Relaxed structures from a DFT study of SiMe2(NMe2)2 adsorbed on hydroxylated anatase TiO2(001), with 4.7 terminal OH per nm²

They can include metastable forms and reference structures, such as a clean host or a free molecule. Learned potentials proposed many of the starting structures, and made any amorphous part.

A slab (C6H30N2O78SiTi36), relaxed in r2SCAN+rVV10 with the first 63 atoms held:
153
Lattice="11.3252 0 0 0 11.3252 0 0 0 33" pbc="T T F"
H 8.209 0.358 5
H 1.219 0.565 5.51
H 5.074 3.08 5.616
O 7.602 0.597 5.709
H 11.316 2.146 5.725
O 0.296 0.587 5.818
O 3.492 0.589 5.821
H 3.692 1.567 5.768
H 7.426 2.144 5.76
O 11.254 3.138 5.788
O 4.137 3.077 5.883
O 7.269 3.125 5.881
O 0.017 5.879 6.621
O 3.733 5.895 6.627
O 7.56 5.909 6.598
O 11.28 9.149 6.622
O 3.805 9.166 6.598
O 7.571 9.197 6.658
Ti 11.31 4.165 7.205
Ti 3.755 10.856 7.22
Ti 7.536 10.867 7.233
Ti 3.772 4.221 7.28
Ti 7.527 4.213 7.252
Ti 11.322 10.812 7.269
Ti -0.001 7.499 7.414
Ti 3.772 7.538 7.405
Ti 7.549 7.511 7.417
O 9.453 11.131 7.65
O 5.666 11.151 7.643
O 1.909 3.917 7.657
O 9.411 4.004 7.693
O 5.644 4.198 7.778
O 5.663 7.532 7.775
O 9.434 7.519 7.785
O 1.884 7.566 7.78
O 1.871 10.9 7.752
O 3.765 3.738 9.233
O 7.541 3.722 9.218
O 11.323 3.737 9.187
O 7.551 11.246 9.197
O 11.315 11.25 9.237
O 3.781 11.277 9.204
O 3.774 7.502 9.328
O 7.546 7.479 9.333
O 11.324 7.494 9.337
Ti 1.874 3.714 9.639
Ti 9.431 3.734 9.633
Ti 5.655 11.305 9.639
Ti 9.438 11.298 9.65
Ti 5.659 3.75 9.663
Ti 1.887 7.501 9.727
Ti 5.658 7.518 9.728
Ti 9.437 7.51 9.728
Ti 1.89 11.271 9.658
O 1.877 1.839 10.058
O 5.665 1.846 10.059
O 9.434 1.844 10.06
O 1.883 5.615 10.093
O 5.657 5.631 10.125
O 9.435 5.617 10.103
O 1.894 9.389 10.119
O 5.66 9.404 10.093
O 9.427 9.398 10.096
O 5.661 11.298 11.626
O 9.423 11.28 11.602
O 1.887 3.726 11.672
O 5.643 3.73 11.693
O 9.443 3.724 11.684
O 1.874 7.513 11.67
O 5.668 7.52 11.695
O 9.434 7.506 11.692
O 1.893 11.295 11.658
Ti 1.883 9.416 12.039
Ti 5.667 9.417 12.033
Ti 9.428 9.403 12.032
Ti 5.668 1.844 12.114
Ti 9.419 1.833 12.072
Ti 1.892 1.863 12.106
Ti 1.878 5.614 12.093
Ti 5.66 5.595 12.119
Ti 9.438 5.583 12.124
O 3.773 9.417 12.429
O 7.549 9.426 12.436
O 11.319 9.419 12.434
O 0.004 1.829 12.518
O 7.55 1.881 12.509
O 3.771 5.634 12.527
O 11.323 5.603 12.546
O 3.762 1.839 12.567
O 7.542 5.621 12.576
O 9.447 1.335 13.945
O 5.673 1.532 14.042
O 1.892 6.03 13.997
O 1.886 9.379 13.989
O 5.659 9.42 13.981
O 9.434 9.413 13.988
O 1.856 1.687 14.108
O 5.623 5.811 14.105
O 9.454 5.822 14.088
Ti 3.773 9.414 14.345
Ti 7.547 9.379 14.371
Ti 11.32 9.392 14.355
Ti 7.575 1.339 14.497
Ti 3.783 1.413 14.538
Ti 11.311 1.367 14.459
Ti 7.549 6.032 14.543
Ti 0.011 6.077 14.52
Ti 3.766 6.102 14.482
O 3.804 7.774 15.141
O 7.537 7.738 15.16
O 11.299 7.767 15.165
O 0.041 11.033 15.157
O 3.756 11.043 15.164
O 7.528 10.969 15.241
O 7.814 2.421 15.821
O 10.853 2.534 15.829
H 9.881 2.591 15.931
H 7.64 3.929 15.875
H 0.03 4.036 15.944
O 7.545 4.938 15.928
O 0.281 5.002 15.926
O 3.415 4.97 15.905
O 3.883 2.437 15.986
H 3.786 3.431 16
H 2.462 4.954 16.114
H 5.973 11.166 17.129
H 7.333 1.775 17.202
H 8.291 10.972 17.551
H 5.05 1.236 17.698
H 6.216 4.306 17.701
C 5.851 0.544 17.952
H 8.511 4.644 17.991
N 7.123 1.298 18.131
H 10.043 3.777 18.15
H 9.193 0.955 18.342
C 8.27 0.38 18.355
H 4.882 3.443 18.459
C 5.859 3.894 18.648
C 9.225 4.246 18.711
H 5.617 0.004 18.869
H 5.714 4.728 19.339
H 9.65 5.085 19.273
H 8.161 11.202 19.317
Si 7.033 2.679 19.385
N 8.596 3.296 19.622
H 10.371 2.245 20.097
C 9.536 2.762 20.589
H 5.343 1.616 20.824
C 6.402 1.857 20.93
H 6.928 0.936 21.187
H 9.963 3.571 21.193
H 9.052 2.057 21.265
H 6.499 2.541 21.775

A slab (C6H30N2O78SiTi36), relaxed in r2SCAN+rVV10 with the first 63 atoms held:
153
Lattice="11.3252 0 0 0 11.3252 0 0 0 33" pbc="T T F"
H 8.209 0.358 5
H 1.219 0.565 5.51
H 5.074 3.08 5.616
O 7.602 0.597 5.709
H 11.316 2.146 5.725
O 0.296 0.587 5.818
O 3.492 0.589 5.821
H 3.692 1.567 5.768
H 7.426 2.144 5.76
O 11.254 3.138 5.788
O 4.137 3.077 5.883
O 7.269 3.125 5.881
O 0.017 5.879 6.621
O 3.733 5.895 6.627
O 7.56 5.909 6.598
O 11.28 9.149 6.622
O 3.805 9.166 6.598
O 7.571 9.197 6.658
Ti 11.31 4.165 7.205
Ti 3.755 10.856 7.22
Ti 7.536 10.867 7.233
Ti 3.772 4.221 7.28
Ti 7.527 4.213 7.252
Ti 11.322 10.812 7.269
Ti -0.001 7.499 7.414
Ti 3.772 7.538 7.405
Ti 7.549 7.511 7.417
O 9.453 11.131 7.65
O 5.666 11.151 7.643
O 1.909 3.917 7.657
O 9.411 4.004 7.693
O 5.644 4.198 7.778
O 5.663 7.532 7.775
O 9.434 7.519 7.785
O 1.884 7.566 7.78
O 1.871 10.9 7.752
O 3.765 3.738 9.233
O 7.541 3.722 9.218
O 11.323 3.737 9.187
O 7.551 11.246 9.197
O 11.315 11.25 9.237
O 3.781 11.277 9.204
O 3.774 7.502 9.328
O 7.546 7.479 9.333
O 11.324 7.494 9.337
Ti 1.874 3.714 9.639
Ti 9.431 3.734 9.633
Ti 5.655 11.305 9.639
Ti 9.438 11.298 9.65
Ti 5.659 3.75 9.663
Ti 1.887 7.501 9.727
Ti 5.658 7.518 9.728
Ti 9.437 7.51 9.728
Ti 1.89 11.271 9.658
O 1.877 1.839 10.058
O 5.665 1.846 10.059
O 9.434 1.844 10.06
O 1.883 5.615 10.093
O 5.657 5.631 10.125
O 9.435 5.617 10.103
O 1.894 9.389 10.119
O 5.66 9.404 10.093
O 9.427 9.398 10.096
O 1.885 11.291 11.648
O 5.646 11.285 11.605
O 9.441 11.296 11.634
O 1.883 3.726 11.675
O 5.671 3.727 11.692
O 9.412 3.729 11.68
O 1.869 7.512 11.671
O 5.662 7.516 11.698
O 9.442 7.509 11.689
Ti 1.874 9.411 12.043
Ti 5.659 9.411 12.03
Ti 9.443 9.415 12.032
Ti 5.655 1.832 12.073
Ti 1.873 1.851 12.107
Ti 9.444 1.862 12.097
Ti 1.87 5.607 12.093
Ti 5.669 5.59 12.122
Ti 9.434 5.598 12.127
O 3.768 9.415 12.435
O 7.548 9.42 12.422
O 11.322 9.429 12.443
O 7.544 1.819 12.508
O 3.776 1.857 12.525
O 11.313 1.864 12.536
O 3.776 5.632 12.529
O 11.318 5.597 12.547
O 7.54 5.635 12.582
O 5.665 1.399 13.975
O 1.906 1.561 14.046
O 1.89 6.031 13.992
O 1.884 9.381 13.999
O 5.661 9.434 13.979
O 9.433 9.392 13.981
O 9.395 1.612 14.074
O 5.629 5.755 14.125
O 9.451 5.848 14.083
Ti 7.548 9.378 14.342
Ti 3.771 9.394 14.35
Ti 11.319 9.405 14.381
Ti 7.54 1.343 14.456
Ti 3.786 1.36 14.48
Ti 11.32 1.404 14.539
Ti 0.009 6.085 14.526
Ti 3.768 6.076 14.473
Ti 7.556 6.04 14.563
O 3.817 7.748 15.133
O 7.524 7.749 15.141
O 11.304 7.772 15.188
O 3.747 11.016 15.182
O 7.579 11.014 15.155
O 11.318 11.012 15.22
O 4.006 2.441 15.897
O 0.027 2.476 15.872
O 7.197 2.476 15.882
H 3.803 3.426 15.901
H 0.122 3.975 15.893
O 3.368 4.919 15.876
O 0.266 4.985 15.906
H 7.527 4.039 16.015
H 2.404 4.906 16.034
O 7.601 5.031 16.012
H 6.247 2.484 16.101
H 9.62 0.76 17.198
H 0.675 2.005 17.197
H 2.634 0.642 17.328
H 9.071 3.039 17.54
H 1.168 11.03 17.655
H 9.854 4.594 17.817
H 2.79 2.901 17.932
C 1.82 0.489 18.036
C 9.733 0.454 18.239
N 1.044 1.748 18.172
H 10.131 10.762 18.235
C 9.327 3.768 18.306
H 1.357 3.808 18.478
C 1.915 2.879 18.581
H 8.738 0.422 18.687
H 8.395 4.161 18.727
H 2.229 0.205 19.006
Si 10.812 1.612 19.192
N 10.142 3.158 19.354
H 2.233 2.751 19.616
H 11.077 4.945 19.994
C 10.502 4.1 20.395
H 0.369 11.223 20.727
C 0.063 0.941 20.829
H 9.602 4.512 20.865
H 11.099 3.621 21.173
H 0.9 1.492 21.26
H 10.567 0.972 21.548
